Relaxed crystal structures

Eu2IBrF2 (P4/nmm), relaxed in r2SCAN+rVV10:
{"group": "P4/nmm", "origin": 2, "cell": {"a": 4.18, "c": 16.059}, "sites": [["Eu", "2c", 0.25, 0.25, 0.1392], ["Eu", "2c", 0.25, 0.25, 0.69], ["F", "4f", 0.75, 0.25, 0.2249], ["Br", "2c", 0.25, 0.25, 0.9335], ["I", "2c", 0.25, 0.25, 0.4076]]}

Eu4Cl7F (Pmn21), relaxed in r2SCAN+rVV10:
{"group": "Pmn2_1", "cell": {"a": 8.758, "b": 8.545, "c": 7.39}, "sites": [["Eu", "2a", 0, 0.8958, 0.242], ["Eu", "2a", 0, 0.1295, 0.773], ["Eu", "4b", 0.2278, 0.3561, 0.2268], ["F", "2a", 0, 0.1797, 0.1275], ["Cl", "2a", 0, 0.8163, 0.6367], ["Cl", "4b", 0.2556, 0.3206, 0.8409], ["Cl", "2a", 0, 0.5797, 0.0136], ["Cl", "2a", 0, 0.3999, 0.5113], ["Cl", "4b", 0.2516, 0.9282, 0.9605]]}

Eu4BrCl6F (Pmn21), relaxed in r2SCAN+rVV10:
{"group": "Pmn2_1", "cell": {"a": 8.832, "b": 8.579, "c": 7.449}, "sites": [["Eu", "2a", 0, 0.8999, 0.243], ["Eu", "2a", 0, 0.1314, 0.771], ["Eu", "4b", 0.2276, 0.3519, 0.2226], ["F", "2a", 0, 0.1788, 0.124], ["Cl", "2a", 0, 0.8197, 0.6312], ["Cl", "4b", 0.257, 0.3201, 0.8376], ["Br", "2a", 0, 0.5815, 0.0057], ["Cl", "2a", 0, 0.3955, 0.5046], ["Cl", "4b", 0.2499, 0.9297, 0.9569]]}

Eu8Cl15F (Pm), relaxed in r2SCAN+rVV10:
{"group": "Pm", "cell": {"a": 7.432, "b": 8.782, "c": 8.757, "beta": 90.98}, "sites": [["Eu", "1a", 0.245, 0, 0.14], ["Eu", "1b", 0.2342, 0.5, 0.1071], ["Eu", "1a", 0.773, 0, 0.3641], ["Eu", "1b", 0.7373, 0.5, 0.3793], ["Eu", "2c", 0.7298, 0.2508, 0.8704], ["Eu", "2c", 0.233, 0.2257, 0.5962], ["F", "1a", 0.1336, 0, 0.4303], ["Cl", "1b", 0.1369, 0.5, 0.4253], ["Cl", "1a", 0.6309, 0, 0.0599], ["Cl", "1b", 0.6264, 0.5, 0.0686], ["Cl", "2c", 0.8492, 0.2469, 0.5603], ["Cl", "2c", 0.3355, 0.2453, 0.919], ["Cl", "1a", 0.0087, 0, 0.8249], ["Cl", "1b", -0.0028, 0.5, 0.8347], ["Cl", "1a", 0.5221, 0, 0.6544], ["Cl", "1b", 0.5172, 0.5, 0.6598], ["Cl", "2c", 0.9644, 0.2419, 0.1698], ["Cl", "2c", 0.4591, 0.2373, 0.324]]}

Eu8Cl15F (Pm), relaxed in r2SCAN+rVV10:
{"group": "Pm", "cell": {"a": 7.38, "b": 8.869, "c": 8.985, "beta": 93.01}, "sites": [["Eu", "1a", 0.1881, 0, 0.084], ["Eu", "1b", 0.232, 0.5, 0.102], ["Eu", "1a", 0.7424, 0, 0.3757], ["Eu", "1b", 0.7438, 0.5, 0.379], ["Eu", "2c", 0.7393, 0.234, 0.8831], ["Eu", "2c", 0.2632, 0.2531, 0.5896], ["F", "1a", -0.066, 0, 0.8987], ["Cl", "1a", 0.1482, 0, 0.4082], ["Cl", "1b", 0.135, 0.5, 0.4148], ["Cl", "1a", 0.5943, 0, 0.0753], ["Cl", "1b", 0.6167, 0.5, 0.0596], ["Cl", "2c", 0.8682, 0.2385, 0.5785], ["Cl", "2c", 0.314, 0.2436, 0.9049], ["Cl", "1b", -0.0177, 0.5, 0.8427], ["Cl", "1a", 0.526, 0, 0.6614], ["Cl", "1b", 0.527, 0.5, 0.6597], ["Cl", "2c", 0.953, 0.2529, 0.1694], ["Cl", "2c", 0.4766, 0.2593, 0.3271]]}

Eu8Cl15F (P21/m), relaxed in r2SCAN+rVV10:
{"group": "P2_1/m", "cell": {"a": 14.851, "b": 4.37, "c": 17.539, "beta": 90.56}, "sites": [["Eu", "2e", 0.1252, 0.25, 0.8241], ["Eu", "2e", 0.6346, 0.25, 0.8157], ["Eu", "2e", 0.1217, 0.25, 0.3039], ["Eu", "2e", 0.6262, 0.25, 0.3096], ["Eu", "2e", 0.8973, 0.25, 0.9579], ["Eu", "2e", 0.3765, 0.25, 0.9392], ["Eu", "2e", 0.8749, 0.25, 0.4388], ["Eu", "2e", 0.375, 0.25, 0.4369], ["F", "2e", 0.0652, 0.25, 0.9693], ["Cl", "2e", 0.5727, 0.25, 0.9676], ["Cl", "2e", 0.0714, 0.25, 0.4629], ["Cl", "2e", 0.572, 0.25, 0.4653], ["Cl", "2e", 0.8318, 0.25, 0.7968], ["Cl", "2e", 0.3209, 0.25, 0.7857], ["Cl", "2e", 0.8249, 0.25, 0.2802], ["Cl", "2e", 0.3158, 0.25, 0.2803], ["Cl", "2e", 0.0061, 0.25, 0.1475], ["Cl", "2e", 0.5105, 0.25, 0.1652], ["Cl", "2e", 0.0126, 0.25, 0.6735], ["Cl", "2e", 0.5164, 0.25, 0.6687], ["Cl", "2e", 0.7718, 0.25, 0.0856], ["Cl", "2e", 0.2553, 0.25, 0.074], ["Cl", "2e", 0.7641, 0.25, 0.5859], ["Cl", "2e", 0.2633, 0.25, 0.5846]]}
